Relaxed structures from a DFT study of one Ar atom in amorphous Al2O3

They can include metastable forms, forms that only their symmetry keeps from distorting, and reference structures, such as a clean host or a free molecule. Many lattices were held, and may come from another functional. Learned potentials proposed many of the starting structures, and made any amorphous part.

A cell of the film (44 Al and 66 O atoms), relaxed in r2SCAN+rVV10:
110
Lattice="10.4533 0.2593 -0.0187 0.2616 10.7563 0.1645 -0.0175 0.165 10.5289" pbc="T T T"
Al 1.969 8.166 0.341
O 1.642 9.902 0.39
O 0.42 1.436 0.497
O 4.86 3.983 0.496
Al 0.281 5.634 0.722
O 6.378 7.199 0.72
Al 2.068 0.729 1.008
O 0.574 3.969 0.999
Al 7.419 5.788 0.952
Al 8.303 9.637 1.154
O 1.514 6.751 1.337
O 9.423 10.98 1.449
Al 6.927 1.856 1.495
O 2.786 2.446 1.483
O 9.104 6.203 1.453
Al 4.792 7.462 1.506
O 7.035 10.842 1.941
Al 9.699 1.61 2.249
O 8.351 2.797 2.161
Al 1.522 3.312 2.315
Al 5.032 4.353 2.282
O 4.091 6.054 2.315
O 6.752 4.95 2.356
O 5.641 2.509 2.509
O 4.813 8.873 2.589
O 8.566 8.634 2.677
O 2.201 10.812 2.815
Al 9.305 7.009 3.03
O 0.554 2.141 3.14
Al 2.341 6.331 3.104
Al 5.943 10.156 3.1
Al 7.93 4.072 3.42
O 1.945 4.577 3.378
O 4.38 0.349 3.521
Al 3.377 9.711 3.603
O 9.189 0.718 3.745
O 0.466 6.75 3.662
O 2.487 8.127 3.67
Al 4.64 2.098 3.999
O 4.592 4.056 4.022
Al 8.698 9.907 3.984
O 8.589 5.742 4.058
Al 1.609 1.046 4.255
O 2.875 2.282 4.477
O 7.012 10.053 4.482
Al 0.966 8.067 4.688
O 8.245 3.073 4.852
Al 2.692 3.996 5.007
O 9.825 9.036 5.048
O 3.095 5.772 5.112
O 2.654 10.258 5.204
Al 9.117 1.531 5.365
Al 4.939 5.198 5.42
O 5.614 1.811 5.507
O 0.446 1.379 5.61
O 6.683 4.942 5.607
Al 7.983 6.147 5.682
O 5.009 6.958 5.992
O 7.639 7.792 6.008
Al 6.585 10.98 6.122
O 1.55 7.636 6.252
O 8.444 10.922 6.266
Al 3.218 6.972 6.408
O 5.261 9.762 6.366
Al 7.808 3.773 6.487
O 4.186 3.901 6.508
O 1.662 3.806 6.613
Al 8.779 9.138 6.627
Al 3.552 10.228 6.751
Al 0.474 2.519 6.947
Al 6.02 8.197 6.851
O 9.108 2.573 7.055
O 8.703 5.3 7.074
Al 5.03 2.283 7.235
O 3.577 1.148 7.284
O 3.388 8.481 7.524
Al 1.424 8.695 7.691
O 10.074 8.861 7.75
O 6.218 0.952 7.758
Al 3 4.253 7.91
O 7.376 9.255 7.852
O 1.963 10.343 7.852
O 6.896 3.404 7.967
O 3.276 6.012 8.009
Al 2.36 0.937 8.547
O 0.932 1.955 8.53
O 5.565 7.6 8.55
Al 8.295 2.453 8.826
O 4.514 3.186 8.812
Al 8.777 5.452 8.907
Al 3.842 7.44 8.913
Al 7.491 10.69 8.886
O 8.802 0.741 9.121
O 8.298 7.222 9.168
O 9.406 3.761 9.332
O 1.439 7.902 9.27
Al 9.962 7.948 9.271
O 2.209 3.862 9.508
O 10.354 6.177 9.541
Al 6.054 3.782 9.639
Al 6.87 8.103 9.578
Al 0.587 3.118 9.967
O 7.26 5.085 9.968
O 3.131 1.199 10.102
O 6.984 2.361 10.278
O 7.115 9.699 10.311
Al 3.537 3.018 10.414
Al 10.372 10.926 10.514
O 3.713 7.988 10.617
O 9.703 9.154 10.573

A cell of the film with one added Ar (44 Al, 1 Ar and 66 O atoms), relaxed in r2SCAN+rVV10:
111
Lattice="10.4533 0.2593 -0.0187 0.2616 10.7563 0.1645 -0.0175 0.165 10.5289" pbc="T T T"
O 3.674 7.681 0.116
Al 1.925 8.151 0.352
O 1.711 9.921 0.39
O 0.4 1.452 0.504
O 4.849 4.02 0.502
Al 0.267 5.628 0.726
O 6.366 7.197 0.721
Al 2.05 0.785 1.025
O 0.543 3.963 1.011
Al 7.404 5.779 0.962
Al 8.398 9.586 1.172
O 1.483 6.74 1.365
Al 6.915 1.835 1.483
O 2.794 2.504 1.526
O 9.088 6.2 1.452
Al 4.77 7.425 1.515
O 9.478 10.939 1.47
O 7.048 10.808 1.9
O 8.34 2.775 2.149
Al 9.698 1.603 2.25
Al 1.494 3.329 2.334
Al 5.019 4.339 2.294
O 6.742 4.936 2.361
O 4.085 6.035 2.357
O 5.636 2.495 2.505
O 4.805 8.868 2.564
O 8.589 8.611 2.7
O 2.201 10.837 2.821
Al 9.319 6.982 3.039
O 0.541 2.142 3.149
Al 2.336 6.324 3.133
Al 5.952 10.142 3.078
Al 7.923 4.051 3.409
O 1.92 4.576 3.407
O 4.392 0.34 3.509
Al 3.376 9.721 3.596
O 9.18 0.715 3.747
O 0.467 6.74 3.697
O 2.48 8.139 3.665
Al 4.639 2.087 4.007
O 4.587 4.039 4.029
Al 8.702 9.9 3.994
O 8.597 5.71 4.052
Al 1.603 1.054 4.266
O 2.877 2.274 4.495
O 7.012 10.052 4.47
Al 0.97 8.077 4.69
O 8.226 3.059 4.846
Al 2.697 3.994 5.011
O 3.095 5.784 5.099
O 9.835 9.042 5.055
O 2.662 10.268 5.209
Al 9.105 1.524 5.365
Al 4.931 5.205 5.413
O 5.62 1.806 5.519
O 0.431 1.396 5.614
O 6.673 4.943 5.597
Al 7.987 6.13 5.67
O 5.009 6.97 5.975
O 7.649 7.776 5.987
Al 6.596 10.975 6.128
O 1.555 7.655 6.254
O 8.454 10.902 6.266
Al 3.222 6.989 6.398
O 5.268 9.769 6.376
Al 7.777 3.764 6.478
O 4.177 3.908 6.504
O 1.646 3.827 6.597
Al 8.789 9.111 6.615
Al 6.022 8.19 6.848
Al 3.562 10.242 6.759
Al 0.43 2.566 6.924
O 9.069 2.568 7.05
O 8.697 5.28 7.066
O 3.6 1.165 7.298
Al 5.061 2.304 7.254
O 3.397 8.491 7.53
Al 1.438 8.715 7.691
O 6.296 0.962 7.77
O 10.079 8.88 7.76
O 7.368 9.234 7.818
Al 2.981 4.269 7.897
O 1.966 10.369 7.852
O 6.849 3.413 7.955
O 3.271 6.016 7.977
Al 2.319 1.006 8.507
O 0.894 2.011 8.5
O 5.569 7.562 8.55
Al 8.263 2.44 8.822
O 4.485 3.22 8.822
Al 7.594 10.652 8.85
Al 8.774 5.445 8.9
Al 3.827 7.414 8.916
O 8.856 0.746 9.133
O 8.327 7.214 9.137
O 9.37 3.756 9.332
O 1.466 7.889 9.251
Al 9.996 7.93 9.263
O 2.164 3.944 9.502
O 10.361 6.157 9.54
Al 6.032 3.8 9.644
Al 6.89 8.059 9.572
Ar 4.821 10.196 9.838
Al 0.562 3.136 9.959
O 7.246 5.099 9.964
O 2.972 1.384 10.083
O 6.963 2.367 10.271
O 7.35 9.617 10.277
Al 3.481 3.115 10.425
Al 10.424 10.922 10.524
O 9.854 9.105 10.617

A cell of the film with one added Ar (44 Al, 1 Ar and 66 O atoms), relaxed in r2SCAN+rVV10:
111
Lattice="10.4533 0.2593 -0.0187 0.2616 10.7563 0.1645 -0.0175 0.165 10.5289" pbc="T T T"
Al 1.946 8.177 0.329
O 1.644 9.915 0.377
O 0.424 1.445 0.501
O 4.863 3.982 0.492
Al 0.279 5.637 0.717
O 6.362 7.19 0.72
Al 7.419 5.782 0.942
Al 2.069 0.735 1.003
O 0.577 3.976 1.001
Al 8.327 9.641 1.158
O 1.497 6.767 1.331
O 9.44 10.983 1.444
Al 6.936 1.871 1.491
O 2.787 2.448 1.486
O 9.101 6.206 1.453
Al 4.753 7.498 1.459
O 7.05 10.861 1.919
O 8.37 2.782 2.159
Al 9.72 1.602 2.25
Al 1.526 3.323 2.318
Al 5.04 4.353 2.275
O 6.782 4.895 2.328
O 4.069 6.068 2.269
O 4.702 9.018 2.418
O 5.632 2.499 2.503
O 8.622 8.646 2.673
O 2.159 10.838 2.814
Al 9.337 7.004 3.031
Al 5.903 10.22 3.041
Al 2.341 6.345 3.082
O 0.546 2.17 3.154
Al 7.971 4.057 3.413
O 1.957 4.591 3.375
O 4.354 0.374 3.54
Al 3.347 9.743 3.571
O 9.212 0.707 3.746
O 0.494 6.757 3.663
Ar 6.265 7.265 3.732
O 2.506 8.135 3.675
Al 4.637 2.119 4.007
O 4.619 4.075 4.025
Al 8.693 9.909 3.993
O 8.659 5.705 4.071
Al 1.601 1.067 4.261
O 6.984 10.064 4.43
O 2.871 2.304 4.48
Al 0.977 8.079 4.691
O 8.244 3.054 4.852
Al 2.682 4.013 5.01
O 3.116 5.776 5.121
O 9.817 9.017 5.053
O 2.641 10.265 5.196
Al 9.117 1.518 5.364
O 5.611 1.811 5.509
Al 4.954 5.178 5.467
O 0.443 1.383 5.617
O 6.709 4.941 5.623
Al 8.04 6.121 5.702
O 5.006 6.906 6.12
O 7.668 7.756 6.076
Al 6.57 10.968 6.099
O 8.427 10.898 6.232
O 1.544 7.628 6.256
Al 3.207 6.956 6.432
O 5.264 9.731 6.359
Al 7.808 3.751 6.488
O 4.183 3.887 6.52
O 1.655 3.81 6.618
Al 8.776 9.128 6.637
Al 3.549 10.217 6.74
Al 6.03 8.18 6.905
Al 0.466 2.52 6.955
O 9.1 2.55 7.06
O 8.737 5.263 7.086
Al 5.032 2.27 7.242
O 3.582 1.132 7.283
O 3.377 8.479 7.528
Al 1.418 8.697 7.69
O 6.217 0.939 7.752
O 10.071 8.871 7.754
O 1.957 10.344 7.843
Al 2.992 4.244 7.919
O 7.374 9.252 7.869
O 6.89 3.393 7.965
O 3.247 6.002 8.032
Al 2.362 0.929 8.546
O 0.935 1.952 8.533
O 5.557 7.614 8.593
Al 8.292 2.448 8.83
O 4.511 3.177 8.816
Al 8.782 5.442 8.911
Al 3.832 7.433 8.91
Al 7.482 10.688 8.899
O 8.797 0.737 9.121
O 8.298 7.216 9.176
O 9.406 3.752 9.337
O 1.42 7.901 9.264
Al 9.96 7.947 9.268
O 2.208 3.856 9.515
O 10.354 6.171 9.537
Al 6.051 3.781 9.634
Al 6.876 8.101 9.601
Al 0.588 3.118 9.973
O 7.259 5.083 9.956
O 3.134 1.199 10.101
O 6.987 2.365 10.275
O 7.125 9.695 10.327
Al 3.539 3.014 10.418
Al 10.375 10.932 10.504
O 3.679 7.993 10.588
O 9.714 9.155 10.569

A cell of the film with one added Ar (44 Al, 1 Ar and 66 O atoms), relaxed in r2SCAN+rVV10:
111
Lattice="10.4533 0.2593 -0.0187 0.2616 10.7563 0.1645 -0.0175 0.165 10.5289" pbc="T T T"
Al 1.965 8.187 0.319
O 1.643 9.924 0.38
O 0.41 1.458 0.529
O 4.839 3.981 0.511
Al 0.25 5.633 0.687
O 6.361 7.199 0.737
Al 2.057 0.747 1.026
O 0.562 3.982 1.005
Al 7.395 5.782 0.97
Al 8.305 9.664 1.139
O 1.505 6.742 1.272
O 9.085 6.21 1.435
Al 6.929 1.879 1.51
O 2.768 2.468 1.509
Al 4.782 7.466 1.521
O 9.425 11.001 1.451
O 7.041 10.864 1.932
O 8.329 2.833 2.192
Al 9.685 1.648 2.257
Al 1.5 3.338 2.337
Al 4.997 4.357 2.29
O 4.054 6.055 2.304
O 6.705 4.974 2.374
O 5.649 2.533 2.534
O 4.846 8.874 2.595
O 8.548 8.651 2.652
O 2.199 10.813 2.819
Al 2.285 6.363 2.995
Al 9.285 7.028 3.008
Al 5.968 10.161 3.093
O 0.55 2.153 3.163
O 1.915 4.618 3.4
O 4.399 0.355 3.493
Al 7.837 4.096 3.491
O 0.468 6.845 3.571
O 2.513 8.141 3.575
Al 3.408 9.724 3.583
O 9.188 0.731 3.739
Al 4.641 2.087 4.003
O 4.518 4.046 4.019
O 8.573 5.776 4.045
Al 8.71 9.918 3.955
Al 1.612 1.035 4.253
O 2.877 2.263 4.466
O 7.034 10.069 4.475
Al 1.01 8.152 4.612
O 8.275 3.055 4.869
Al 2.723 3.973 4.993
O 9.848 9.058 5.015
O 3.109 5.732 5.218
O 2.698 10.261 5.188
Al 9.128 1.523 5.364
O 6.677 4.851 5.396
Al 4.927 5.175 5.424
O 5.631 1.801 5.503
O 0.451 1.32 5.621
Al 7.885 6.141 5.656
O 5.069 6.924 6.021
O 7.646 7.805 5.97
Ar 0.2 5.644 6.128
Al 6.599 10.97 6.114
O 1.696 7.818 6.161
O 5.282 9.74 6.348
O 8.461 10.922 6.278
Al 3.274 6.991 6.434
Al 7.75 3.734 6.48
O 4.289 3.889 6.551
Al 8.798 9.13 6.593
O 1.796 3.624 6.654
Al 3.579 10.225 6.753
Al 6.053 8.198 6.874
Al 0.515 2.425 6.978
O 9.131 2.604 7.07
O 8.356 5.312 7.171
O 3.614 1.131 7.312
Al 5.079 2.274 7.26
O 3.442 8.488 7.581
Al 1.449 8.714 7.679
O 10.097 8.807 7.701
O 6.217 0.897 7.752
O 7.412 9.225 7.847
O 1.985 10.354 7.836
O 6.829 3.314 7.946
Al 3.061 4.215 7.927
O 3.28 6.002 8.03
Al 2.391 0.922 8.575
O 0.919 1.896 8.586
O 5.592 7.578 8.568
Al 8.288 2.452 8.829
O 4.494 3.167 8.846
Al 8.71 5.461 8.941
Al 3.873 7.421 8.938
Al 7.514 10.665 8.871
O 8.802 0.746 9.118
O 8.297 7.231 9.238
O 9.383 3.772 9.345
O 1.429 7.915 9.255
Al 9.963 7.955 9.259
O 2.197 3.853 9.512
O 10.34 6.167 9.5
Al 6.863 8.1 9.618
Al 6.028 3.764 9.659
Al 0.573 3.122 9.975
O 7.214 5.077 9.983
O 3.14 1.201 10.139
O 6.986 2.369 10.29
O 7.109 9.707 10.31
Al 3.514 3.021 10.44
Al 10.376 10.953 10.514
O 3.711 7.998 10.628
O 9.708 9.182 10.55

A cell of the film with one added Ar (44 Al, 1 Ar and 66 O atoms), relaxed in r2SCAN+rVV10:
111
Lattice="10.4533 0.2593 -0.0187 0.2616 10.7563 0.1645 -0.0175 0.165 10.5289" pbc="T T T"
O 0.599 1.422 0.22
O 9.767 9.032 0.206
O 3.581 7.762 0.312
O 4.977 3.924 0.444
O 1.618 9.895 0.358
Al 1.851 8.164 0.507
O 6.347 7.165 0.676
Al 0.222 5.589 0.785
Al 2.136 0.699 0.911
O 0.639 3.943 0.921
Al 7.372 5.74 1.001
O 9.119 0.379 1.293
Al 8.324 9.697 1.268
O 2.804 2.445 1.369
O 9.062 6.194 1.476
O 1.309 6.765 1.531
Al 4.79 7.358 1.543
Al 6.757 1.769 1.635
O 6.979 10.741 2.031
O 8.073 2.869 2.188
Al 1.478 3.168 2.265
Al 4.956 4.247 2.252
O 4.034 5.91 2.27
O 6.598 5.027 2.433
Al 9.314 1.662 2.486
O 5.428 2.435 2.523
O 4.955 8.689 2.709
O 8.563 8.673 2.748
O 2.433 10.708 2.668
O 0.469 1.897 2.94
Al 9.274 7.066 2.99
Al 2.443 6.199 3.156
O 1.788 4.499 3.34
Al 6.082 9.952 3.291
Al 3.51 9.588 3.528
O 4.483 0.172 3.613
O 2.568 7.981 3.566
Al 7.624 4.313 3.732
O 8.6 0.829 3.843
Al 4.54 1.933 4.011
O 4.417 3.978 4.009
Al 1.434 0.714 4.056
O 8.565 5.859 4.088
O 0.228 6.803 4.12
O 10.655 9.939 4.188
O 2.738 2.12 4.348
Al 8.867 9.778 4.254
Al 1.148 8.319 4.598
O 7.077 9.852 4.707
O 8.468 3.219 4.827
Al 2.699 3.898 4.853
O 3.039 5.758 5.015
O 2.612 10.044 5.088
O 6.638 4.7 5.339
Al 9.064 1.582 5.373
Al 4.94 5.161 5.356
O 0.428 1.238 5.46
O 5.584 1.745 5.507
Al 9.401 6.578 5.502
O 8.974 8.292 5.555
O 4.938 6.956 5.985
O 1.384 7.655 6.244
Al 6.575 10.908 6.191
Al 3.1 6.947 6.347
O 5.091 9.892 6.346
O 1.675 3.855 6.433
Al 7.965 4.024 6.39
O 8.491 10.956 6.445
O 4.176 3.895 6.498
Al 3.398 10.28 6.648
Al 0.684 2.439 6.692
O 9.361 2.719 6.867
O 8.921 5.55 6.951
Al 8.649 9.266 6.965
Al 5.44 8.335 7.054
O 3.421 1.206 7.173
Al 4.942 2.196 7.176
O 3.347 8.472 7.365
O 7.099 8.829 7.597
Al 1.343 8.691 7.714
O 6.123 0.863 7.793
Al 2.94 4.307 7.771
O 1.91 10.33 7.81
O 7.317 3.352 8.021
Ar 5.963 5.618 8.044
O 3.131 6.057 7.954
O 10.022 8.96 7.987
O 0.987 2.014 8.349
Al 2.326 0.914 8.531
Al 8.854 2.531 8.511
O 4.737 3.064 8.771
O 5.176 7.977 8.823
Al 8.845 5.5 8.933
Al 3.464 7.533 9.035
O 8.826 0.906 9.165
O 9.668 3.906 9.199
Al 6.997 0.612 9.276
O 8.179 7.223 9.26
O 1.648 7.92 9.293
O 2.37 3.829 9.397
Al 9.774 8.015 9.446
Al 6.752 8.231 9.535
Al 6.246 3.622 9.646
O 10.354 6.334 9.61
Al 0.768 3.14 9.883
O 3.229 1.137 10.013
O 7.49 4.877 10.127
Al 3.684 2.957 10.318
O 7.238 9.792 10.253
O 6.676 2.003 10.374
Al 10.39 11.04 10.579

A cell of the film with one added Ar (44 Al, 1 Ar and 66 O atoms), relaxed in r2SCAN+rVV10:
111
Lattice="10.4533 0.2593 -0.0187 0.2616 10.7563 0.1645 -0.0175 0.165 10.5289" pbc="T T T"
O 9.646 9.019 0.201
O 0.563 1.355 0.274
O 3.676 7.693 0.316
O 1.587 9.813 0.35
O 4.873 3.976 0.467
Al 1.927 8.094 0.509
Al 0.182 5.556 0.787
O 6.339 7.13 0.808
Al 2.104 0.639 0.93
O 0.525 3.887 0.901
Al 7.367 5.715 1.11
O 9.072 0.41 1.257
Al 8.253 9.752 1.279
O 2.767 2.394 1.416
Al 6.788 1.894 1.496
O 9.043 6.219 1.528
O 1.312 6.715 1.508
Al 4.774 7.317 1.667
O 6.937 10.858 1.994
O 8.096 2.973 2.189
Al 1.399 3.119 2.217
Al 4.912 4.246 2.296
Al 9.298 1.702 2.428
O 3.981 5.893 2.376
O 5.427 2.445 2.475
O 6.568 5.033 2.516
O 4.998 8.7 2.743
O 2.429 10.661 2.684
O 8.581 8.776 2.791
O 0.447 1.853 2.951
Al 9.286 7.166 3.004
Al 2.306 6.168 3.23
O 1.69 4.42 3.302
Al 6.113 10.015 3.283
Al 3.53 9.57 3.528
O 2.593 7.977 3.569
Al 7.721 4.374 3.745
O 8.564 0.929 3.797
O 4.737 10.904 3.824
Al 4.53 1.914 3.994
O 4.345 3.918 4.026
O 0.329 6.878 4.04
Al 1.339 0.662 4.081
O 8.617 5.989 4.154
O 0.278 9.815 4.216
Al 8.905 9.906 4.323
O 2.72 2.029 4.385
Al 1.22 8.422 4.638
O 7.082 9.838 4.721
O 8.711 3.392 4.827
Al 2.553 3.796 4.853
O 2.724 5.622 5.026
O 2.624 9.973 5.129
Al 9.053 1.691 5.329
O 6.669 4.618 5.295
Al 4.951 4.989 5.37
O 0.387 1.298 5.523
O 5.589 1.654 5.49
Al 9.675 6.652 5.509
O 9.232 8.418 5.593
O 4.677 6.702 5.956
Ar 7.087 7.195 6.315
O 1.319 7.589 6.278
Al 6.654 10.824 6.258
O 8.634 10.979 6.264
Al 8.047 4.101 6.398
Al 2.908 6.663 6.416
O 1.669 3.699 6.537
O 4.208 3.829 6.502
O 5.126 9.77 6.519
Al 3.474 10.416 6.6
Al 0.478 2.433 6.842
O 9.134 5.546 6.911
O 9.101 2.638 7.019
Al 5.094 8.091 7.021
Al 8.925 9.429 6.997
Al 5.017 2.258 7.147
O 3.512 1.244 7.229
O 3.337 8.2 7.439
O 6.315 1.134 7.775
Al 1.499 8.614 7.793
O 7.37 9.496 7.789
O 2.128 10.242 7.825
Al 3.006 4.082 7.862
O 7.146 3.819 7.986
O 3.113 5.834 8.037
O 10.197 9.014 8.083
O 0.925 1.865 8.402
Al 2.367 0.903 8.55
Al 8.32 2.511 8.732
O 5.317 7.599 8.729
O 4.613 3.161 8.774
Al 8.75 5.46 8.889
Al 7.41 10.8 9.024
O 8.785 0.773 9.115
Al 3.52 7.272 9.094
O 8.129 7.282 9.053
O 9.47 3.802 9.251
O 1.732 7.766 9.339
O 2.248 3.701 9.449
Al 9.71 8.001 9.443
Al 6.109 3.842 9.617
O 10.236 6.307 9.631
Al 6.695 8.048 9.716
Al 0.611 3.037 9.869
O 3.231 1.1 10.056
O 7.329 5.103 10.097
O 6.949 2.35 10.228
Al 3.598 2.939 10.386
O 7.077 9.675 10.354
Al 10.347 10.986 10.553

A cell of the film (44 Al and 66 O atoms), relaxed in r2SCAN+rVV10:
110
Lattice="10.4533 0.2593 -0.0187 0.2616 10.7563 0.1645 -0.0175 0.165 10.5289" pbc="T T T"
O 9.74 9.007 0.135
O 0.521 1.4 0.268
O 3.667 7.766 0.278
O 4.852 3.993 0.426
O 1.617 9.87 0.374
Al 1.913 8.145 0.484
Al 0.229 5.586 0.761
O 6.396 7.149 0.824
Al 2.064 0.709 0.958
O 0.538 3.922 0.965
Al 7.391 5.693 1.051
Al 8.305 9.718 1.239
O 9.145 0.348 1.297
O 2.746 2.457 1.445
O 9.068 6.225 1.442
Al 6.821 1.883 1.457
O 1.337 6.756 1.509
Al 4.805 7.39 1.589
O 6.97 10.851 1.91
O 8.133 2.894 2.213
Al 4.951 4.259 2.241
Al 1.427 3.22 2.312
O 4.064 5.952 2.308
O 5.465 2.458 2.419
O 6.607 4.955 2.421
Al 9.359 1.648 2.477
O 8.586 8.701 2.732
O 4.894 8.773 2.68
O 2.309 10.734 2.739
O 0.466 1.946 3.029
Al 9.268 7.075 2.985
Al 2.496 6.204 3.201
Al 6.024 10.086 3.153
O 1.795 4.536 3.395
O 4.424 0.256 3.538
Al 3.45 9.641 3.549
O 2.522 8.001 3.59
Al 7.681 4.207 3.689
O 8.652 0.828 3.833
Al 4.55 2.006 3.943
O 4.423 3.966 3.975
O 8.553 5.796 3.995
Al 1.497 0.853 4.179
O 10.607 7.053 4.198
Al 8.791 9.793 4.26
O 2.765 2.164 4.406
O 10.525 9.808 4.565
O 7.008 9.923 4.57
Al 1.133 8.244 4.689
O 8.584 3.221 4.865
Al 2.703 3.909 4.947
O 3.12 5.774 5.031
O 2.661 10.117 5.145
O 6.666 4.62 5.262
Al 9.067 1.552 5.405
O 5.589 1.767 5.441
Al 5 5.121 5.357
Al 9.266 6.48 5.474
O 0.412 1.317 5.564
O 8.661 8.116 5.611
O 5.084 6.851 6.093
Al 6.577 10.936 6.07
O 1.569 7.645 6.298
O 8.476 10.866 6.349
O 4.16 3.879 6.446
Al 7.917 3.97 6.397
Al 3.227 6.886 6.423
O 5.187 9.831 6.371
O 1.647 3.829 6.524
Al 3.498 10.279 6.689
Al 0.474 2.517 6.838
O 8.909 5.463 6.932
Al 8.722 9.21 6.929
Al 4.996 2.272 7.143
O 9.106 2.584 7.058
Al 5.517 8.267 7.135
O 3.529 1.186 7.219
O 3.546 8.423 7.475
O 6.226 1.003 7.723
Al 1.439 8.672 7.745
O 7.175 9.185 7.807
O 7.009 3.608 7.932
Al 2.995 4.213 7.867
O 10.114 8.924 7.921
O 2.038 10.289 7.857
O 3.226 5.968 7.998
O 0.973 1.987 8.399
Al 2.36 0.948 8.528
O 4.537 3.188 8.738
Al 8.3 2.478 8.762
O 5.387 7.572 8.802
Al 8.772 5.474 8.873
Al 7.39 10.707 8.926
O 8.744 0.723 9.109
O 8.232 7.253 9.085
Al 3.587 7.4 9.058
O 9.429 3.805 9.269
O 1.698 7.842 9.296
Al 9.841 7.97 9.386
O 2.22 3.854 9.47
Al 6.067 3.826 9.573
O 10.329 6.257 9.577
Al 6.79 8.014 9.715
Al 0.602 3.102 9.89
O 7.286 5.114 10.001
O 3.176 1.183 10.065
O 6.952 2.373 10.217
O 7.153 9.646 10.321
Al 3.542 3.002 10.379
Al 10.366 10.995 10.542

A cell of the film (44 Al and 66 O atoms), relaxed in r2SCAN+rVV10:
110
Lattice="10.6139 0.2019 -0.0812 0.2051 10.4397 0.0817 -0.0817 0.0798 10.5084" pbc="T T T"
Al 2.662 0.402 -0.016
O 9.322 0.88 0.029
O 2.85 6.066 0.126
Al 6.617 8.237 0.24
O 5.6 1.756 0.259
O 0.606 4.596 0.349
O 4.901 7.868 0.37
Al 4.943 3.391 0.647
O 8.567 5.199 0.736
Al 1.169 6.326 0.687
Al 9.086 7.194 0.715
Al 0.09 1.562 0.84
O 1.852 2.159 0.933
O 5.491 5.133 0.926
O 6.83 9.94 0.895
Al 0.597 8.961 0.969
Al 4.226 6.46 1.148
Al 8.567 10.389 1.239
O 9.482 8.922 1.322
O 3.558 0.182 1.604
Al 5.322 0.544 1.584
O 9.814 3.019 1.604
O 7.361 7.292 1.706
O 1.727 7.82 1.665
O 0.761 0.077 1.774
Al 7.085 5.204 1.771
O 10.364 6.494 1.814
Al 10.365 4.732 2.028
O 4.268 3.113 2.33
O 6.966 3.41 2.321
Al 2.492 2.92 2.469
O 8.482 0.915 2.59
Al 2.235 0.078 2.805
Al 8.579 2.748 2.843
O 1.305 4.108 2.916
O 3.745 6.571 2.88
O 5.948 1 3.185
Al 2.219 7.497 3.261
Al 5.676 2.743 3.42
O 9.349 4.432 3.541
O 6.924 5.647 3.52
Al 7.22 7.481 3.506
O 2.326 1.611 3.64
O 2.549 9.129 3.895
O 5.611 7.963 4.101
Al 7.697 0.566 4.196
O 1.391 6.327 4.218
O 7.676 9.165 4.195
O 8.148 2.318 4.53
Al 4.416 6.774 4.523
Al 8.286 5.298 4.629
Al 1.093 4.561 4.693
O 8.585 7 4.716
O 2.655 3.842 5.137
O 5.328 2.817 5.153
Al 1.98 2.05 5.364
O 0.348 2.829 5.37
Al 9.062 8.563 5.354
Al 6.086 9.125 5.414
O 4.643 10.189 5.399
O 9.356 10.472 5.435
O 4.926 5.493 5.539
O 3.126 7.538 5.636
O 0.244 8.347 5.572
O 1.589 0.275 5.767
Al 9.28 2.846 5.786
Al 3.113 9.385 5.753
O 6.743 0.369 5.86
Al 1.345 6.998 5.897
Al 5.131 1.254 6.062
Al 4.141 3.891 6.072
O 8.4 4.395 6.17
O 0.496 5.404 6.192
Al 0.307 9.994 6.27
O 3.368 1.946 6.507
O 5.878 7.9 6.695
O 8.32 8.743 7.002
O 9.103 1.823 7.185
Al 5.215 6.207 7.202
Al 8.422 10.6 7.158
O 3.302 9.5 7.626
O 4.424 4.565 7.699
O 5.157 1.19 7.838
O 1.21 7.22 7.772
Al 8.073 4.787 7.881
Al 0.532 5.557 7.915
O 6.89 6.046 7.904
O 10.484 9.993 7.857
Al 3.395 0.844 7.994
Al 7.214 7.863 8.085
O 1.784 4.553 8.547
O 4.137 6.872 8.509
O 9.601 5.416 8.55
O 7.569 0.628 8.701
Al 0.768 8.591 8.829
Al 8.892 1.88 8.987
Al 4.306 8.609 8.995
O 6.097 9.018 8.989
O 2.275 1.608 9.096
O 8.086 3.507 9.127
Al 3.385 5.247 9.055
Al 5.873 0.501 9.293
O 10.497 2.801 9.597
O 4.252 10.338 9.733
Al 1.731 3.214 9.791
O 7.93 7.683 9.809
Al 9.511 4.34 10.037
O 3.5 3.777 10.146
O 1.598 9.604 10.101
O 0.099 7.559 10.165
